Relaxed point defects in AuScO2 (R-3m)

Each is one defect in a periodic cell, named by the atoms that it adds and removes. Nearby atoms may have rearranged, and its site needn't be the most stable one. Unless it was free, the lattice is the bulk crystal's, which may come from another functional.

Sc in place of one O atom (Au16O31Sc17, charge +1), loosely relaxed in r2SCAN:
64
Lattice="6.4724 -3.7368 -6.0847 0 7.4737 -6.0847 6.4724 3.7368 6.0847" pbc="T T T"
O 6.331 3.575 -9.546
Sc 6.453 -0.04 -8.976
Sc 3.177 5.655 -9.011
Sc 8.101 2.885 -8.587
Sc 4.765 2.811 -8.454
O 8.064 4.867 -8.083
O 6.456 1.711 -7.87
Au 4.766 4.866 -6.692
Au 6.562 -2.773 -6.106
Au 11.067 4.491 -6.13
Au 1.835 4.581 -6.092
Au 8.012 4.794 -6.069
Au 6.438 7.432 -6.126
Au 3.054 7.474 -5.967
Au 6.445 1.811 -5.868
Au 9.917 7.475 -5.882
Sc 12.839 6.104 -5.007
O 4.842 4.69 -4.082
O 8.058 4.694 -4.058
O 6.462 7.472 -4.101
O 8.205 -0.77 -4.026
O 3.249 1.864 -4.008
O 9.683 1.856 -3.993
O 11.407 4.822 -4.038
O 1.426 4.93 -4.039
O 4.752 -0.901 -3.928
O 6.46 1.859 -3.872
O 3.06 7.459 -3.912
O 9.893 7.474 -3.787
Sc 6.539 -1.829 -3.391
Sc 3.257 3.783 -3.154
Sc 4.822 6.525 -3.165
Sc 9.678 3.741 -3.118
Sc 8.067 6.559 -3.074
Sc 9.712 -1.821 -3.006
Sc 11.331 0.927 -2.987
Sc 6.413 3.787 -3.047
Sc 4.826 0.944 -2.867
Sc 8.1 0.967 -2.824
O 6.47 -0.074 -2.057
O 1.667 2.876 -2.071
O 4.834 8.381 -2.064
O 4.789 2.876 -2.025
O 8.093 2.89 -2.011
O 11.252 2.861 -2.018
O 9.546 5.493 -1.961
O 3.301 5.563 -1.975
O 6.447 5.664 -2.046
O 8.012 8.392 -2.041
O 9.767 0.017 -1.879
O 3.142 0.055 -1.937
Au 4.832 2.828 0.002
Au 8.097 2.806 0.015
Au 1.808 3.045 -0.009
Au 6.452 5.67 -0.001
Au 11.142 2.939 0.066
Au 9.612 5.547 0.067
Au 3.268 5.577 0.061
O 4.802 2.814 2.03
O 8.135 2.782 2.045
O 6.444 5.687 2.051
Sc 6.444 1.892 2.986
Sc 8.052 4.68 3.04
O 6.466 3.7 3.896

Sc in place of one O atom (Au16O31Sc17, charge +3), loosely relaxed in r2SCAN:
64
Lattice="6.4724 -3.7368 -6.0847 0 7.4737 -6.0847 6.4724 3.7368 6.0847" pbc="T T T"
Au 6.713 3.639 -11.418
Sc 4.828 2.732 -9.028
Sc 6.523 5.665 -9.028
Sc 3.216 5.616 -8.785
O 6.526 1.94 -8.158
O 8.068 4.589 -8.161
O 4.954 4.616 -8.103
Au 4.99 -0.057 -6.263
Au 8.972 6.947 -6.285
Au 6.621 2.03 -6.092
Au 8.076 4.45 -6.097
Au 11.325 4.716 -6.053
Au 3.233 7.485 -6.056
Au 8.042 -0.965 -6.048
Au 4.915 4.65 -6.047
O 4.794 -1.131 -4.096
O 3.214 1.868 -4.072
O 6.536 1.896 -4.057
O 9.709 1.865 -4.059
O 8.107 4.601 -4.064
O 6.454 7.503 -4.069
O 9.858 7.618 -4.103
O 8.087 -0.928 -4.002
O 1.665 4.636 -4.024
O 4.895 4.653 -4.013
O 11.326 4.677 -4.009
O 3.29 7.451 -4.028
Sc 4.854 0.94 -3.175
Sc 8.088 6.539 -3.189
Sc 1.587 0.91 -2.973
Sc 8.145 0.942 -3.023
Sc 3.272 3.69 -3.02
Sc 6.497 3.725 -2.959
Sc 9.732 3.69 -3.031
Sc 1.757 6.459 -3.001
Sc 4.913 6.532 -3.014
Sc 6.48 9.381 -2.96
O 6.411 0.021 -2.059
O 9.81 0.03 -2.066
O 4.879 2.724 -2.06
O 11.35 2.712 -2.072
O 6.562 5.628 -2.066
O 9.665 5.647 -2.069
O 3.291 0.065 -2.003
O 1.617 2.798 -2
O 8.142 2.777 -1.96
O 3.298 5.565 -2.022
O 8.064 8.32 -2.003
O 4.851 8.408 -2.002
Au 6.3 0.057 -0.008
Au 4.878 2.757 -0.028
Au 3.271 5.57 0.006
Au 6.556 5.622 -0.032
Au 9.627 5.709 -0.017
Au 8.076 8.379 0.033
Au 8.236 2.725 0.081
Sc 10.868 1.191 0.579
O 4.878 2.741 1.999
O 6.539 5.623 1.996
O 8.201 2.737 2.115
Sc 4.934 4.628 2.934
Sc 3.278 1.864 3.021
Sc 6.5 7.443 3.025
O 6.467 3.744 4.035

Sc in place of one O atom (Au16O31Sc17, charge +5), loosely relaxed in r2SCAN:
64
Lattice="6.4724 -3.7368 -6.0847 0 7.4737 -6.0847 6.4724 3.7368 6.0847" pbc="T T T"
Sc 4.788 2.712 -8.913
Sc 3.225 5.613 -8.857
Sc 6.511 5.716 -8.845
O 6.552 1.952 -8.16
O 8.08 4.561 -8.167
O 4.931 4.615 -8.064
Au 4.865 0.052 -6.271
Au 9.076 7.012 -6.197
Au 6.636 2.025 -6.11
Au 8.096 4.472 -6.112
Au 3.335 7.452 -6.088
Au 7.929 -1.078 -6.019
Au 4.916 4.648 -6.012
Au 11.341 4.781 -6.025
Au 0.479 7.358 -5.71
O 4.883 -1.174 -4.09
O 3.198 1.902 -4.054
O 6.521 1.908 -4.093
O 9.716 1.862 -4.074
O 8.106 4.619 -4.081
O 3.326 7.447 -4.057
O 6.452 7.505 -4.056
O 9.953 7.594 -4.147
O 8.003 -0.978 -4.011
O 1.645 4.587 -4.023
O 4.869 4.653 -3.987
O 11.33 4.716 -3.984
Sc 4.847 0.953 -3.186
Sc 8.072 6.535 -3.178
Sc 8.135 0.956 -3.068
Sc 9.717 3.682 -3.05
Sc 1.759 6.459 -3.094
Sc 3.264 9.32 -3.076
Sc 3.257 3.694 -2.953
Sc 6.492 3.733 -2.971
Sc 4.899 6.534 -2.983
Sc 6.477 9.363 -2.964
O 9.73 -0.018 -2.091
O 6.556 5.628 -2.05
O 3.309 0.045 -2.036
O 6.426 0.104 -2.021
O 4.88 2.724 -2.043
O 11.327 2.693 -2.03
O 1.574 2.752 -1.951
O 8.137 2.774 -1.987
O 3.254 5.586 -2.027
O 9.615 5.639 -2.033
O 8.088 8.326 -1.994
O 4.848 8.431 -1.977
Au 6.37 0.101 0.015
Au 4.865 2.759 -0.02
Au 3.25 5.572 -0.005
Au 6.493 5.618 -0.021
Au 9.578 5.773 0.012
Au 8.077 8.318 0.046
Au 8.237 2.72 0.052
Sc 11.054 1.192 0.552
O 4.874 2.745 1.997
O 6.501 5.611 2.002
O 8.191 2.73 2.09
Sc 4.896 4.621 2.956
Sc 8.063 4.631 3.066
Sc 6.476 7.427 3.053
O 6.463 3.743 4.051

Sc in place of one O atom (Au16O31Sc17, charge -1), loosely relaxed in r2SCAN:
64
Lattice="6.4724 -3.7368 -6.0847 0 7.4737 -6.0847 6.4724 3.7368 6.0847" pbc="T T T"
Au 6.72 3.608 -11.535
Sc 4.796 2.712 -8.792
Sc 6.53 5.702 -8.826
Sc 3.263 5.593 -8.579
O 6.614 1.909 -8.231
O 8.114 4.525 -8.237
O 5.033 4.581 -7.878
Au 4.845 -0.045 -6.177
Au 8.078 4.425 -6.151
Au 8.973 6.988 -6.175
Au 6.656 1.958 -6.148
Au 7.942 -0.989 -6.038
Au 11.284 4.831 -6.029
Au 4.959 4.62 -5.878
O 3.154 1.935 -4.056
O 6.568 1.926 -4.086
O 9.676 1.898 -4.129
O 8.089 4.549 -4.081
O 1.707 4.579 -4.065
O 3.36 7.452 -4.071
O 6.391 7.524 -4.057
O 8.009 -0.959 -3.988
O 11.298 4.776 -3.978
O 4.871 4.661 -3.885
O 4.832 -1.287 -3.78
O 10.002 7.665 -3.761
Sc 8.163 6.574 -3.452
Sc 4.855 0.859 -3.446
Sc 1.746 6.468 -3.198
Sc 8.153 0.944 -3.044
Sc 9.733 3.683 -3.026
Sc 3.26 3.665 -2.907
Sc 6.516 3.714 -2.93
Sc 4.932 6.559 -2.927
O 9.812 0.015 -2.279
O 11.377 2.711 -2.272
O 6.394 0.122 -2.098
O 4.889 2.673 -2.113
O 3.243 5.609 -2.065
O 6.604 5.645 -2.118
O 9.553 5.617 -2.086
O 3.308 0.132 -2.03
O 1.56 2.789 -1.996
O 8.149 2.765 -1.971
O 8.016 8.293 -2.021
O 4.841 8.463 -1.993
Au 4.89 2.744 -0.091
Au 6.553 5.615 -0.095
Au 3.277 0.059 -0.01
Au 6.27 0.109 -0.034
Au 3.252 5.601 -0.046
Au 9.521 5.777 -0.027
Au 8.056 8.354 0.001
Au 8.31 2.669 0.112
Sc 10.864 1.186 0.778
O 4.921 2.72 1.929
O 6.583 5.594 1.927
O 8.246 2.713 2.19
Sc 4.909 4.643 2.874
Sc 3.276 1.894 2.974
Sc 6.47 7.436 2.961
Sc 6.496 1.908 3.095
Sc 8.068 4.637 3.086
O 6.455 3.753 4.006

Sc in place of one O atom (Au16O31Sc17, charge -3), loosely relaxed in r2SCAN:
64
Lattice="6.4724 -3.7368 -6.0847 0 7.4737 -6.0847 6.4724 3.7368 6.0847" pbc="T T T"
Sc 4.828 2.705 -8.77
O 8.044 4.525 -8.799
Sc 3.202 5.625 -8.73
Sc 6.556 5.752 -8.498
O 6.651 1.903 -8.265
O 4.938 4.576 -7.868
Au 6.612 1.983 -6.203
Au 7.751 4.457 -6.176
Au 8.915 6.807 -6.216
Au 4.826 -0.032 -6.146
Au 9.663 2.012 -6.098
Au 7.884 -0.939 -6.019
Au 11.164 4.814 -6.019
Au 4.886 4.651 -5.858
Au 0.334 7.039 -5.686
O 6.527 1.976 -4.165
O 9.669 1.989 -4.083
O 1.727 4.478 -4.072
O 3.479 7.383 -4.146
O 7.887 -0.8 -4.007
O 3.146 1.928 -3.98
O 6.407 7.535 -4.004
O 4.807 4.711 -3.858
O 11.261 4.753 -3.95
O 8.184 4.647 -3.827
O 10.051 7.598 -3.833
O 4.975 -1.297 -3.72
Sc 4.882 0.873 -3.423
Sc 1.769 6.453 -3.359
Sc 8.163 6.568 -3.367
Sc 8.125 1.008 -3.031
Sc 6.533 3.781 -3.02
Sc 4.9 6.597 -2.86
Sc 3.253 3.679 -2.83
Sc 9.677 3.712 -2.845
O 9.767 -0.047 -2.365
O 11.427 2.706 -2.24
O 3.357 0.13 -2.058
O 4.905 2.706 -2.123
O 6.553 5.685 -2.067
O 6.384 0.271 -2.04
O 1.541 2.794 -1.966
O 7.992 2.813 -2.018
O 3.194 5.648 -2.038
O 9.614 5.693 -1.964
O 8.038 8.269 -2.012
O 4.748 8.508 -2.004
Au 9.047 2.053 -0.15
Au 3.364 0.024 -0.058
Au 4.909 2.796 -0.113
Au 6.52 5.609 -0.06
Au 6.321 0.228 0.026
Au 8.115 8.264 -0.003
Au 9.528 5.769 0.072
Sc 11.171 1.117 0.903
O 4.956 2.749 1.896
O 6.576 5.561 1.949
O 8.168 2.752 2.322
Sc 3.187 1.901 2.774
Sc 4.865 4.656 2.895
Sc 6.451 7.425 2.94
Sc 6.476 1.925 3.117
Sc 8.049 4.615 3.126
O 6.38 3.778 4.039

Sc in place of one O atom (Au16O31Sc17, charge +2, atomic moments summing to 0.8 μB), loosely relaxed in r2SCAN:
64
Lattice="6.4724 -3.7368 -6.0847 0 7.4737 -6.0847 6.4724 3.7368 6.0847" pbc="T T T"
O 6.355 3.605 -9.654
Sc 6.452 -0.037 -8.945
Sc 8.105 2.89 -8.611
Sc 4.771 2.824 -8.514
O 8.071 4.859 -8.067
O 6.456 1.753 -7.891
Au 4.795 4.845 -6.736
Au 6.537 -2.809 -6.203
Au 11.063 4.49 -6.129
Au 1.885 4.559 -6.098
Au 8.028 4.79 -6.051
Au 6.435 7.438 -6.103
Au 3.051 7.466 -5.976
Au 6.448 1.839 -5.88
Au 9.899 7.475 -5.896
O 4.842 4.688 -4.085
O 6.459 7.469 -4.084
O 8.165 -0.793 -4.017
O 3.24 1.863 -4.007
O 9.685 1.854 -3.991
O 8.06 4.696 -4.043
O 11.43 4.834 -4.038
O 1.427 4.909 -4.044
O 4.773 -0.905 -3.928
O 6.457 1.863 -3.88
O 3.058 7.459 -3.929
O 9.885 7.479 -3.812
Sc 6.533 -1.798 -3.269
Sc 3.26 3.787 -3.154
Sc 4.824 6.512 -3.157
Sc 9.676 3.745 -3.11
Sc 8.061 6.555 -3.054
Sc 3.162 -1.813 -2.95
Sc 9.715 -1.822 -3.012
Sc 11.32 0.929 -2.993
Sc 6.407 3.791 -3.04
Sc 4.821 0.959 -2.871
Sc 8.098 0.982 -2.833
O 4.82 8.376 -2.068
O 6.467 -0.052 -2.033
O 1.667 2.871 -2.044
O 4.784 2.873 -2.019
O 8.1 2.891 -2.009
O 11.249 2.859 -1.991
O 9.574 5.505 -1.964
O 3.289 5.565 -1.975
O 6.446 5.662 -2.027
O 8.022 8.398 -2.047
O 3.135 0.049 -1.941
O 9.76 0.015 -1.884
Au 4.819 2.83 0.008
Au 8.099 2.819 0.018
Au 1.77 3.02 0.016
Au 6.451 5.674 0.017
Au 11.162 2.942 0.086
Au 9.629 5.55 0.064
Au 3.266 5.568 0.062
Sc 6.396 9.778 1.043
O 4.81 2.82 2.038
O 8.112 2.794 2.048
O 6.438 5.689 2.073
Sc 6.438 1.876 2.997
Sc 8.054 4.686 3.033
O 6.461 3.69 3.948

Sc in place of one O atom (Au16O31Sc17, charge -2, atomic moments summing to 0.7 μB), loosely relaxed in r2SCAN:
64
Lattice="6.4724 -3.7368 -6.0847 0 7.4737 -6.0847 6.4724 3.7368 6.0847" pbc="T T T"
Sc 4.827 2.742 -8.785
Sc 6.515 5.662 -8.81
Sc 3.243 5.604 -8.576
O 6.628 1.908 -8.22
O 8.123 4.517 -8.226
O 5 4.596 -7.84
Au 4.856 -0.078 -6.173
Au 8.981 7.023 -6.172
Au 6.656 1.965 -6.141
Au 8.083 4.443 -6.146
Au 7.927 -1.015 -6.029
Au 11.303 4.849 -6.022
Au 4.938 4.63 -5.847
Au 0.356 7.271 -5.501
O 3.16 1.941 -4.061
O 6.57 1.932 -4.081
O 9.648 1.909 -4.139
O 8.086 4.552 -4.078
O 3.381 7.467 -4.05
O 6.382 7.519 -4.061
O 7.999 -0.971 -3.975
O 1.711 4.553 -4.045
O 11.308 4.784 -3.973
O 4.87 4.663 -3.858
O 4.815 -1.268 -3.753
O 9.977 7.665 -3.739
Sc 4.856 0.851 -3.442
Sc 8.166 6.58 -3.441
Sc 1.727 6.479 -3.238
Sc 8.143 0.934 -3.038
Sc 9.736 3.696 -3.026
Sc 3.252 3.667 -2.893
Sc 6.521 3.714 -2.929
Sc 4.924 6.567 -2.912
O 9.814 0.028 -2.291
O 11.364 2.706 -2.29
O 6.389 0.122 -2.098
O 4.892 2.669 -2.12
O 3.235 5.615 -2.067
O 6.607 5.649 -2.123
O 9.553 5.615 -2.092
O 3.301 0.146 -2.044
O 1.56 2.776 -1.992
O 8.152 2.765 -1.975
O 7.998 8.289 -2.036
O 4.85 8.475 -1.986
Au 4.873 2.73 -0.103
Au 3.237 5.609 -0.054
Au 6.553 5.635 -0.105
Au 3.264 0.052 -0.008
Au 6.263 0.099 -0.038
Au 9.53 5.76 -0.035
Au 8.076 8.358 0.002
Au 8.336 2.654 0.105
Sc 10.966 1.13 0.85
O 4.894 2.709 1.913
O 6.581 5.624 1.911
O 8.247 2.711 2.18
Sc 4.896 4.651 2.826
Sc 3.267 1.894 2.99
Sc 6.47 7.441 2.981
Sc 6.49 1.915 3.072
Sc 8.061 4.638 3.066
O 6.425 3.77 3.91

Sc in place of one O atom (Au16O31Sc17, charge -4, atomic moments summing to 0.8 μB), loosely relaxed in r2SCAN:
64
Lattice="6.4724 -3.7368 -6.0847 0 7.4737 -6.0847 6.4724 3.7368 6.0847" pbc="T T T"
O 8.063 4.498 -8.819
Sc 3.2 5.622 -8.806
Sc 4.819 2.684 -8.653
O 6.661 1.924 -8.535
Sc 6.561 5.706 -8.503
O 4.876 4.613 -7.865
Au 4.961 0.013 -6.158
Au 6.506 2.183 -6.2
Au 7.648 4.628 -6.158
Au 8.947 6.899 -6.201
Au 9.562 2.001 -6.095
Au 7.87 -0.895 -6.014
Au 11.156 4.826 -6.01
Au 4.824 4.644 -5.839
Au 0.442 7.085 -5.796
O 3.534 7.404 -4.151
O 9.628 1.96 -4.072
O 1.783 4.43 -4.126
O 7.918 -0.787 -3.986
O 3.163 1.908 -3.965
O 6.549 1.936 -3.978
O 11.184 4.756 -3.959
O 6.406 7.521 -3.98
O 5.003 -1.315 -3.757
O 8.15 4.593 -3.846
O 4.804 4.695 -3.824
O 10.105 7.552 -3.829
Sc 1.773 6.44 -3.457
Sc 4.909 0.871 -3.4
Sc 8.172 6.533 -3.392
Sc 6.521 3.739 -2.962
Sc 8.112 1.001 -2.946
Sc 9.669 3.698 -2.856
Sc 3.234 3.681 -2.812
Sc 4.892 6.583 -2.832
O 9.802 -0.053 -2.33
O 11.438 2.725 -2.28
O 3.348 0.103 -2.069
O 4.862 2.694 -2.08
O 6.562 5.685 -2.069
O 8.057 8.259 -2.059
O 6.369 0.208 -1.988
O 1.511 2.81 -1.975
O 3.164 5.656 -2.04
O 9.553 5.651 -1.959
O 4.76 8.503 -1.986
O 8.009 2.828 -1.935
Au 3.39 0.012 -0.064
Au 9.165 2.148 -0.114
Au 4.887 2.78 -0.083
Au 6.523 5.605 -0.071
Au 8.152 8.242 -0.05
Au 6.305 0.176 0.062
Au 9.525 5.709 0.083
Sc 11.235 1.053 0.906
O 4.954 2.744 1.916
O 6.58 5.55 1.93
O 8.14 2.767 2.294
Sc 3.19 1.898 2.796
Sc 4.859 4.668 2.88
Sc 6.442 7.464 2.864
Sc 6.476 1.92 3.115
Sc 8.048 4.627 3.122
O 6.375 3.786 4.013

Sc in place of one Au atom (Au15O32Sc17, charge +1, atomic moments summing to 0.7 μB), relaxed in r2SCAN:
64
Lattice="6.4724 -3.7368 -6.0847 0 7.4737 -6.0847 6.4724 3.7368 6.0847" pbc="T T T"
O 6.475 3.736 -10.159
Sc 6.472 0.001 -9.126
Sc 4.851 2.798 -9.082
Sc 8.094 2.798 -9.063
Sc 6.473 5.614 -9.082
O 6.469 1.863 -8.108
O 4.849 4.673 -8.116
O 8.096 4.676 -8.113
Au 4.916 -1.012 -6.082
Au 8.033 -1.012 -6.085
Au 3.239 1.87 -6.088
Au 6.475 1.863 -6.07
Au 4.848 4.672 -6.079
Au 8.101 4.675 -6.076
O 3.245 1.872 -4.053
O 9.702 1.871 -4.051
O 3.212 7.469 -4.052
O 6.473 7.472 -4.058
O 9.731 7.471 -4.052
O 4.86 -0.937 -4.03
O 8.085 -0.936 -4.034
O 6.472 1.864 -4.036
O 1.613 4.689 -4.034
O 4.851 4.672 -4.044
O 8.095 4.673 -4.042
O 11.332 4.685 -4.04
Sc 4.854 6.538 -3.055
Sc 3.236 -1.867 -3.042
Sc 4.854 0.94 -3.036
Sc 8.091 0.939 -3.04
Sc 3.237 3.738 -3.042
Sc 6.472 3.738 -3.045
Sc 9.709 3.739 -3.042
Sc 8.091 6.538 -3.05
O 1.613 2.787 -2.051
O 6.471 5.613 -2.054
O 4.855 8.412 -2.057
O 8.085 8.413 -2.053
O 3.21 0.008 -2.039
O 6.471 0.007 -2.029
O 9.73 0.005 -2.04
O 4.851 2.804 -2.043
O 8.093 2.803 -2.045
O 11.33 2.789 -2.047
O 3.244 5.606 -2.035
O 9.703 5.607 -2.038
Sc 0.034 0.01 -0.003
Au 3.146 0.005 -0.003
Au 6.471 0.003 -0.001
Au 9.798 0.002 -0.004
Au 4.849 2.806 -0.009
Au 8.1 2.803 -0.01
Au 3.241 5.609 -0.001
Au 6.474 5.617 -0.019
Au 4.914 8.489 -0.005
Au 8.032 8.494 -0.001
O 4.851 2.802 2.028
O 8.095 2.799 2.027
O 6.47 5.615 2.018
Sc 3.235 1.87 3.037
Sc 6.472 1.863 3.004
Sc 4.851 4.679 2.987
Sc 8.092 4.679 2.97
O 6.472 3.742 4.069

Au in place of one O atom (Au17O31Sc16, charge +1), loosely relaxed in r2SCAN:
64
Lattice="6.4724 -3.7368 -6.0847 0 7.4737 -6.0847 6.4724 3.7368 6.0847" pbc="T T T"
O 4.957 4.622 -8.252
O 7.988 4.622 -8.255
O 6.472 1.888 -8.185
Au 4.914 4.64 -6.168
Au 8.026 4.646 -6.169
Au 6.472 1.893 -6.106
Au 11.121 4.413 -6.068
Au 1.794 4.458 -6.071
Au 3.224 7.435 -6.072
Au 9.723 7.435 -6.066
Au 6.469 7.464 -6.074
Au 6.548 -2.582 -5.774
O 8.09 4.648 -4.104
O 4.852 4.65 -4.104
O 4.78 -0.837 -4.028
O 8.178 -0.82 -4.026
O 3.24 1.84 -4.02
O 6.475 1.84 -4.049
O 9.706 1.838 -4.023
O 11.241 4.54 -4.012
O 1.696 4.552 -4.017
O 3.241 7.439 -4.037
O 9.704 7.434 -4.03
O 6.471 7.49 -4.037
Sc 6.475 -1.755 -3.127
Sc 6.471 3.724 -3.111
Sc 4.879 6.521 -3.092
Sc 8.06 6.519 -3.09
Sc 4.837 0.951 -2.972
Sc 8.11 0.952 -2.96
Sc 3.276 3.685 -3.024
Sc 9.664 3.68 -3.017
Sc 11.223 6.448 -2.974
Sc 1.709 6.452 -3.006
Sc 3.24 9.321 -3.042
Sc 9.708 9.319 -3.046
Sc 6.473 9.361 -2.938
O 6.468 5.578 -2.062
O 3.223 -0.031 -2.011
O 6.472 -0.022 -2.035
O 9.729 -0.029 -2.006
O 1.641 2.816 -2.003
O 4.894 2.814 -2.016
O 8.045 2.816 -2.012
O 11.306 2.804 -2.007
O 3.27 5.577 -2.029
O 9.659 5.567 -2.022
O 4.818 8.343 -2.012
O 8.123 8.346 -2.017
Au 4.889 2.776 0.029
Au 8.059 2.781 0.032
Au 11.161 3.019 0.017
Au 1.816 3.074 0.018
Au 3.242 5.591 0.018
Au 6.475 5.578 -0.008
Au 9.702 5.579 0.024
Au 6.407 9.994 0.826
O 6.477 5.607 2.044
O 4.855 2.754 2.068
O 8.094 2.758 2.07
Sc 4.892 4.625 3.084
Sc 8.058 4.627 3.09
Sc 6.472 7.428 3.053
O 6.473 3.732 4.029

Au in place of one O atom (Au17O31Sc16, charge +3, atomic moments summing to 1.8 μB), loosely relaxed in r2SCAN:
64
Lattice="6.4724 -3.7368 -6.0847 0 7.4737 -6.0847 6.4724 3.7368 6.0847" pbc="T T T"
Sc 3.243 5.584 -9.076
O 6.436 1.922 -8.202
O 4.962 4.585 -8.248
O 8.017 4.65 -8.197
Au 4.881 4.621 -6.178
Au 8.328 -0.515 -6.053
Au 6.435 1.924 -6.121
Au 8.039 4.662 -6.119
Au 3.177 7.431 -6.051
Au 6.479 7.466 -6.067
Au 4.854 -0.928 -6.042
Au 1.6 4.656 -6.048
Au 9.726 7.481 -6.041
Au 7.03 -2.656 -5.728
Au 12.31 6.405 -5.728
O 6.48 1.849 -4.068
O 4.849 4.647 -4.131
O 8.1 4.648 -4.068
O 4.834 -0.9 -4.016
O 8.188 -0.794 -4.013
O 3.226 1.832 -4.043
O 9.713 1.844 -4.03
O 11.24 4.482 -4.026
O 1.626 4.68 -4.024
O 3.209 7.429 -4.028
O 6.484 7.468 -4.04
O 9.661 7.455 -4.019
Sc 3.256 3.694 -3.108
Sc 6.464 3.72 -3.088
Sc 4.883 6.508 -3.122
Sc 6.491 -1.73 -3.028
Sc 4.843 0.963 -3.021
Sc 8.113 0.967 -2.959
Sc 9.672 3.668 -2.972
Sc 11.202 6.424 -3.038
Sc 8.042 6.506 -3.028
Sc 3.253 9.326 -3.015
Sc 6.482 9.347 -2.992
Sc 1.724 6.462 -2.901
O 3.24 -0.017 -1.988
O 6.469 0.014 -2.017
O 9.744 -0.014 -1.979
O 4.855 2.813 -2.039
O 8.046 2.811 -1.989
O 11.341 2.76 -1.98
O 1.663 2.869 -1.992
O 3.285 5.556 -2.009
O 6.448 5.563 -2.043
O 9.682 5.57 -2.017
O 4.809 8.295 -1.998
O 8.092 8.373 -1.989
Au 4.88 2.756 0.005
Au 8.125 2.771 0.041
Au 6.516 5.542 0.002
Au 3.265 5.568 0.025
Au 9.705 5.567 0.017
Au 4.618 7.933 0.021
O 4.842 2.734 2.048
O 6.508 5.615 2.044
O 8.135 2.76 2.067
Sc 4.909 4.619 3.051
Sc 8.068 4.63 3.098
Sc 6.475 7.438 3.066
O 6.482 3.708 3.993

Au in place of one O atom (Au17O31Sc16, charge -1), loosely relaxed in r2SCAN:
64
Lattice="6.4724 -3.7368 -6.0847 0 7.4737 -6.0847 6.4724 3.7368 6.0847" pbc="T T T"
Au 6.465 2.916 -10.807
Sc 3.238 5.576 -9.093
Sc 9.706 5.578 -9.091
Sc 4.771 2.712 -8.813
Sc 8.172 2.713 -8.82
O 4.96 4.665 -8.22
O 7.983 4.665 -8.22
O 6.472 1.764 -8.024
Au 6.498 -2.579 -6.291
Au 4.913 4.655 -6.16
Au 8.032 4.655 -6.159
Au 6.471 7.38 -6.153
Au 1.678 4.639 -6.081
Au 11.263 4.636 -6.081
Au 6.472 1.789 -5.998
Au 3.163 7.428 -6.008
Au 9.783 7.426 -6.007
O 4.725 -0.87 -4.053
O 8.22 -0.867 -4.05
O 4.883 4.637 -4.102
O 8.061 4.636 -4.102
O 6.472 7.45 -4.11
O 3.271 1.811 -3.994
O 6.473 1.795 -3.971
O 9.673 1.812 -3.993
O 1.769 4.613 -4.04
O 11.171 4.606 -4.039
O 3.218 7.421 -3.963
O 9.727 7.417 -3.962
Sc 6.472 -1.92 -3.474
Sc 6.472 3.697 -3.081
Sc 4.88 6.513 -3.107
Sc 8.062 6.512 -3.106
Sc 1.599 0.92 -2.985
Sc 11.348 0.918 -2.996
Sc 3.287 3.678 -3.042
Sc 9.655 3.677 -3.038
Sc 4.852 0.872 -2.922
Sc 8.093 0.87 -2.918
O 6.471 -0.165 -2.105
O 1.637 2.875 -2.099
O 11.306 2.867 -2.098
O 6.47 5.574 -2.071
O 3.197 -0.038 -1.966
O 9.752 -0.034 -1.964
O 4.905 2.774 -2.02
O 8.037 2.774 -2.018
O 3.388 5.534 -1.984
O 9.554 5.532 -1.983
O 4.878 8.367 -2.039
O 8.065 8.367 -2.039
Au 4.878 2.769 0.014
Au 8.069 2.771 0.016
Au 11.085 3.044 -0.042
Au 1.861 3.055 -0.041
Au 6.473 5.596 -0.025
Au 3.312 5.589 0.059
Au 9.632 5.582 0.059
O 4.804 2.766 2.039
O 8.141 2.769 2.042
O 6.476 5.616 2.019
Sc 6.471 7.522 2.868
Sc 6.473 1.87 2.998
O 6.47 3.668 3.879

Au in place of one O atom (Au17O31Sc16, charge -3), loosely relaxed in r2SCAN:
64
Lattice="6.4724 -3.7368 -6.0847 0 7.4737 -6.0847 6.4724 3.7368 6.0847" pbc="T T T"
Sc 9.585 5.53 -8.973
O 7.807 4.495 -8.826
O 4.956 4.661 -8.542
O 6.519 1.837 -8.307
Au 8.385 4.957 -6.304
Au 6.501 1.867 -6.175
Au 1.877 4.441 -6.115
Au 3.284 7.412 -6.066
Au 6.465 7.351 -6.079
Au 9.615 1.954 -5.997
Au 11.041 4.455 -6.013
Au 5.776 4.559 -6.045
Au 6.563 -2.608 -5.943
Au 3.328 1.92 -5.947
O 4.656 -0.733 -4.107
O 1.815 4.405 -4.077
O 3.398 7.441 -4.057
O 8.26 -0.743 -4.041
O 6.442 1.803 -4.041
O 11.064 4.51 -3.96
O 6.472 7.446 -3.999
O 9.613 7.397 -4.024
O 3.234 1.866 -3.915
O 9.672 1.917 -3.935
O 4.728 4.656 -3.86
O 8.134 4.635 -3.775
Sc 6.431 -1.741 -3.379
Sc 1.713 6.411 -3.284
Sc 6.437 3.734 -3.2
Sc 9.717 9.287 -3.096
Sc 8.071 0.957 -2.968
Sc 4.867 6.486 -2.989
Sc 8.057 6.479 -2.995
Sc 11.276 6.483 -2.997
Sc 6.432 9.331 -2.983
Sc 1.568 0.899 -2.943
Sc 4.829 0.945 -2.927
Sc 3.263 3.707 -2.805
Sc 9.615 3.708 -2.753
O 6.45 -0.069 -2.082
O 3.2 -0.06 -1.994
O 9.724 0.032 -1.993
O 1.521 2.829 -2.035
O 11.378 2.788 -2.034
O 6.445 5.574 -1.985
O 3.152 5.66 -1.988
O 4.842 8.361 -1.961
O 8.115 8.395 -2.029
O 7.939 2.749 -1.943
O 4.927 2.763 -1.936
O 9.75 5.673 -1.896
Au 9.69 0.025 0.036
Au 11.138 3.015 -0.042
Au 1.804 3.131 -0.014
Au 6.452 5.562 0.023
Au 4.854 2.725 0.092
Au 7.991 2.752 0.072
Au 6.389 9.936 0.766
O 6.463 5.547 2.042
O 4.772 2.719 2.117
O 8.057 2.785 2.089
Sc 6.444 7.477 2.843
Sc 4.835 4.621 3.058
O 6.432 3.701 3.998
